Relaxed structures: P6422 TaSi2(10-10) on F-43m GaP(110)

2 cells of TaSi2(10-10) on 3 of GaP(110), with [0001] along [1-1-2]; the film is strained by +1.6% and −1.3% in the plane and +0.0% along its normal. The learned potential PET-MAD placed the film on the substrate, for up to three pairs of terminations. DFT then relaxed up to 6 Å on each side of the interface, with the rest of the substrate held and the rest of the film rigid, and the same atoms of each slab alone.

The interface (30 Ga, 30 P, 36 Si and 18 Ta atoms), relaxed in r2SCAN+rVV10:
114
Lattice="3.8427 5.4344 0 -7.6854 5.4344 0 0 0 44.8" pbc="T T F"
P -0.006 1.202 7.106
P -3.849 6.637 7.106
P -0.006 6.637 7.106
Ga -1.927 2.338 7.706
Ga -5.77 7.773 7.706
Ga -1.927 7.773 7.706
Ga 0 0.001 9.155
P -5.766 4.078 9.241
P -1.923 4.078 9.241
P 1.919 4.078 9.241
Ga -3.843 5.435 9.155
Ga -0.001 5.435 9.155
P -0.001 1.336 11.133
P -3.843 6.77 11.133
P -0.001 6.77 11.133
Ga -1.92 2.704 11.17
Ga -5.763 8.138 11.17
Ga -1.92 8.138 11.17
Ga 0 0 13.069
P -5.764 4.076 13.069
P -1.921 4.076 13.069
P 1.921 4.076 13.069
Ga -3.843 5.434 13.069
Ga 0 5.434 13.069
P 0 1.359 14.99
Ga -1.921 2.717 14.99
Ga 1.921 2.717 14.99
P -3.843 6.793 14.99
P 0 6.793 14.99
Ga -1.921 8.152 14.99
Ga 0 0 16.911
P -5.764 4.076 16.911
P -1.921 4.076 16.911
P 1.921 4.076 16.911
Ga -3.843 5.434 16.911
Ga 0 5.434 16.911
P 0 1.359 18.833
Ga -1.921 2.717 18.833
Ga 1.921 2.717 18.833
P -3.843 6.793 18.833
P 0 6.793 18.833
Ga -1.921 8.152 18.833
P -1.919 4.111 20.691
P 1.925 4.116 20.725
Ga -7.663 5.439 20.754
Ga -3.855 5.431 20.764
Ga -0.002 5.466 20.774
P -1.922 9.482 20.811
Ga -1.93 2.704 22.529
P 0.024 1.424 22.637
Ga -5.712 8.188 22.613
P -3.859 6.757 22.699
P 0.002 6.824 22.721
Ga -1.968 8.162 22.806
P -1.909 4.19 24.32
Ga 0.022 0.17 24.603
P 2.073 3.987 24.604
Ga 0.175 5.376 24.557
Ga -3.977 5.672 24.83
P -2 9.499 24.805
Ta -5.446 7.684 26.449
Ta -1.755 4.768 26.588
Si -3.104 8.733 26.815
Si 0.059 1.036 26.972
Si 0.418 6.045 26.959
Si -3.921 3.574 27.135
Si -3.656 6.215 27.487
Si 0.236 3.477 27.624
Ta -1.977 2.276 28.428
Ta 2.554 4.588 28.368
Ta -5.846 5.056 28.47
Ta -1.394 7.257 28.453
Si -5.473 7.54 29.183
Si -1.697 4.783 29.275
Si -0.002 0.947 29.812
Si -3.887 3.655 29.806
Si 0.528 5.946 29.799
Si -3.31 8.664 29.79
Ta 0.257 3.447 30.478
Ta -3.591 6.165 30.529
Si -2.034 2.325 31.109
Si 2.547 4.566 31.089
Si -5.88 5.05 31.117
Si -1.299 7.268 31.131
Si -1.665 4.796 31.819
Si -5.516 7.53 31.8
Ta -0.071 0.949 32.548
Ta -3.914 3.666 32.548
Ta 0.576 5.941 32.545
Ta -3.267 8.658 32.545
Si 0.253 3.447 33.305
Si -3.589 6.164 33.305
Si -1.944 2.304 33.923
Si 2.447 4.586 33.924
Si -5.786 5.021 33.923
Si -1.396 7.303 33.924
Ta -1.671 4.803 34.571
Ta -5.513 7.52 34.571
Si -0.141 0.979 35.194
Si -3.984 3.696 35.194
Si 0.646 5.908 35.196
Si -3.197 8.625 35.196
Si 0.253 3.444 35.98
Si -3.59 6.161 35.98
Ta -2.038 2.344 36.622
Ta 2.54 4.543 36.622
Ta -5.881 5.061 36.622
Ta -1.303 7.26 36.622
Si -1.669 4.799 37.324
Si -5.511 7.517 37.324
Si -0.079 1.216 37.766
Si -3.921 3.933 37.766
Si 0.583 5.674 37.769
Si -3.26 8.392 37.769

The strained slab of P6422 TaSi2(10-10) alone (36 Si and 18 Ta atoms), relaxed in r2SCAN+rVV10:
54
Lattice="3.8427 5.4344 0 -7.6854 5.4344 0 0 0 25.6" pbc="T T F"
Ta -1.661 4.86 7.2
Ta -5.503 7.577 7.2
Si 0.034 0.955 7.554
Si -3.809 3.672 7.554
Si 0.486 6.051 7.553
Si -3.357 8.769 7.553
Si 0.26 3.502 8.232
Si -3.582 6.219 8.232
Ta -1.965 2.361 8.981
Ta 2.485 4.644 8.981
Ta -5.808 5.078 8.981
Ta -1.358 7.361 8.981
Si -1.661 4.861 9.802
Si -5.504 7.578 9.802
Si 0 0.985 10.36
Si -3.843 3.703 10.36
Si 0.52 6.018 10.359
Si -3.322 8.735 10.359
Ta 0.26 3.502 11.066
Ta -3.582 6.219 11.066
Si -2.028 2.383 11.683
Si 2.549 4.62 11.683
Si -5.871 5.1 11.683
Si -1.294 7.337 11.683
Si -1.661 4.86 12.386
Si -5.504 7.577 12.386
Ta -0.063 1.005 13.118
Ta -3.906 3.722 13.118
Ta 0.584 5.997 13.115
Ta -3.259 8.715 13.115
Si 0.262 3.503 13.875
Si -3.581 6.22 13.875
Si -1.935 2.361 14.493
Si 2.455 4.642 14.494
Si -5.778 5.078 14.493
Si -1.387 7.359 14.494
Ta -1.662 4.859 15.141
Ta -5.505 7.577 15.141
Si -0.133 1.035 15.764
Si -3.976 3.752 15.764
Si 0.654 5.964 15.766
Si -3.189 8.682 15.766
Si 0.261 3.5 16.55
Si -3.582 6.218 16.55
Ta -2.03 2.4 17.192
Ta 2.548 4.599 17.192
Ta -5.872 5.117 17.192
Ta -1.295 7.316 17.192
Si -1.66 4.856 17.894
Si -5.503 7.573 17.894
Si -0.07 1.272 18.336
Si -3.913 3.99 18.336
Si 0.591 5.731 18.339
Si -3.252 8.448 18.339

The interface (30 Ga, 30 P, 36 Si and 18 Ta atoms), relaxed in r2SCAN+rVV10:
114
Lattice="3.8427 5.4344 0 -7.6854 5.4344 0 0 0 44.8" pbc="T T F"
P -0.006 1.202 7.085
P -3.849 6.637 7.085
P -0.006 6.637 7.085
Ga -1.927 2.338 7.685
Ga -5.77 7.773 7.685
Ga -1.927 7.773 7.685
Ga 0 0.001 9.134
Ga -3.843 5.435 9.134
Ga -0.001 5.435 9.134
P -5.766 4.078 9.22
P -1.923 4.078 9.22
P 1.919 4.078 9.22
P -0.001 1.336 11.111
Ga -1.92 2.704 11.149
P -3.843 6.77 11.111
P -0.001 6.77 11.111
Ga -5.763 8.138 11.149
Ga -1.92 8.138 11.149
Ga 0 0 13.047
P -5.764 4.076 13.047
P -1.921 4.076 13.047
P 1.921 4.076 13.047
Ga -3.843 5.434 13.047
Ga 0 5.434 13.047
P 0 1.359 14.969
Ga -1.921 2.717 14.969
Ga 1.921 2.717 14.969
P -3.843 6.793 14.969
P 0 6.793 14.969
Ga -1.921 8.152 14.969
Ga 0 0 16.89
P -5.764 4.076 16.89
P -1.921 4.076 16.89
P 1.921 4.076 16.89
Ga -3.843 5.434 16.89
Ga 0 5.434 16.89
P 0 1.359 18.811
Ga -1.921 2.717 18.811
Ga 1.921 2.717 18.811
P -3.843 6.793 18.811
P 0 6.793 18.811
Ga -1.921 8.152 18.811
P -1.905 4.093 20.734
P 1.905 4.099 20.688
Ga 3.838 5.428 20.727
Ga 0.003 5.46 20.736
P -1.92 9.503 20.731
Ga -3.84 5.427 20.752
Ga -5.787 8.112 22.518
Ga -1.937 8.12 22.632
P -0.027 1.335 22.659
Ga -1.892 2.753 22.665
P -3.881 6.797 22.671
P 0.054 6.833 22.659
P -1.961 4.38 24.402
P 1.968 3.83 24.542
P -1.907 9.496 24.517
Ga 0.122 5.466 24.563
Ga -3.831 10.835 24.604
Ga -3.971 5.729 24.811
Si -5.7 7.784 26.353
Si -2.451 8.449 26.478
Si -1.92 4.409 26.632
Si 1.345 5.752 26.741
Si -0.225 1.158 26.796
Si -4.149 3.811 27.315
Ta -3.745 6.383 27.635
Ta -0.718 6.728 27.837
Ta -4.484 9.541 27.898
Ta 0.098 3.573 27.956
Si -2.227 2.463 28.486
Si -5.997 5.189 28.474
Si -5.644 7.626 29.226
Si -2.587 8.174 29.243
Si -1.831 4.909 29.281
Si 1.268 5.448 29.293
Ta -0.269 1.125 29.814
Ta -4.122 3.809 29.943
Si -3.844 6.341 30.526
Si -0.563 6.743 30.546
Si -4.411 9.475 30.546
Si 0.004 3.619 30.564
Si -2.196 2.454 31.194
Si -6.056 5.194 31.17
Ta -1.876 4.962 31.958
Ta 1.318 5.405 31.961
Ta -5.719 7.679 31.958
Ta -2.525 8.122 31.961
Si -0.278 1.109 32.714
Si -4.121 3.826 32.714
Si 0.086 3.567 33.358
Si -3.757 6.284 33.358
Si -0.644 6.797 33.356
Si -4.486 9.514 33.356
Ta -2.2 2.464 33.981
Ta -6.043 5.182 33.981
Si -1.916 4.977 34.68
Si 1.356 5.388 34.677
Si -5.759 7.694 34.68
Si -2.487 8.105 34.677
Si -0.28 1.109 35.239
Si -4.123 3.826 35.239
Ta 0.043 3.595 36.056
Ta -3.8 6.312 36.056
Ta -0.598 6.771 36.053
Ta -4.441 9.489 36.053
Si -2.202 2.465 36.832
Si -6.044 5.182 36.832
Si -1.933 5.054 37.501
Si 1.383 5.33 37.487
Si -5.776 7.771 37.501
Si -2.459 8.047 37.487
Ta -0.273 1.111 37.824
Ta -4.115 3.828 37.824

The strained slab of P6422 TaSi2(10-10) alone (36 Si and 18 Ta atoms), relaxed in r2SCAN+rVV10:
54
Lattice="3.8427 5.4344 0 -7.6854 5.4344 0 0 0 25.6" pbc="T T F"
Si -1.913 4.708 7.18
Si 1.355 5.7 7.182
Si -5.756 7.425 7.181
Si -2.487 8.418 7.182
Si -0.279 1.128 7.707
Si -4.122 3.845 7.707
Ta 0.091 3.604 8.358
Ta -3.752 6.321 8.358
Ta -0.649 6.803 8.358
Ta -4.492 9.52 8.358
Si -2.2 2.486 9.056
Si -6.043 5.203 9.056
Si -1.838 4.93 9.75
Si 1.28 5.477 9.751
Si -5.681 7.647 9.75
Si -2.563 8.194 9.751
Ta -0.279 1.128 10.459
Ta -4.122 3.845 10.459
Si 0 3.643 11.053
Si -3.843 6.36 11.053
Si -0.557 6.764 11.053
Si -4.4 9.482 11.053
Si -2.2 2.486 11.724
Si -6.043 5.203 11.724
Ta -1.876 4.982 12.479
Ta 1.318 5.425 12.482
Ta -5.719 7.699 12.479
Ta -2.525 8.142 12.482
Si -0.278 1.129 13.235
Si -4.121 3.846 13.235
Si 0.086 3.587 13.879
Si -3.757 6.304 13.879
Si -0.644 6.817 13.877
Si -4.486 9.534 13.877
Ta -2.2 2.484 14.502
Ta -6.043 5.202 14.502
Si -1.916 4.997 15.201
Si 1.356 5.408 15.198
Si -5.759 7.714 15.201
Si -2.487 8.125 15.198
Si -0.281 1.129 15.76
Si -4.123 3.846 15.76
Ta 0.043 3.615 16.577
Ta -3.8 6.332 16.577
Ta -0.598 6.791 16.574
Ta -4.441 9.509 16.574
Si -2.202 2.485 17.353
Si -6.044 5.202 17.353
Si -1.933 5.074 18.022
Si 1.383 5.35 18.008
Si -5.776 7.791 18.022
Si -2.459 8.067 18.008
Ta -0.273 1.131 18.345
Ta -4.115 3.848 18.345
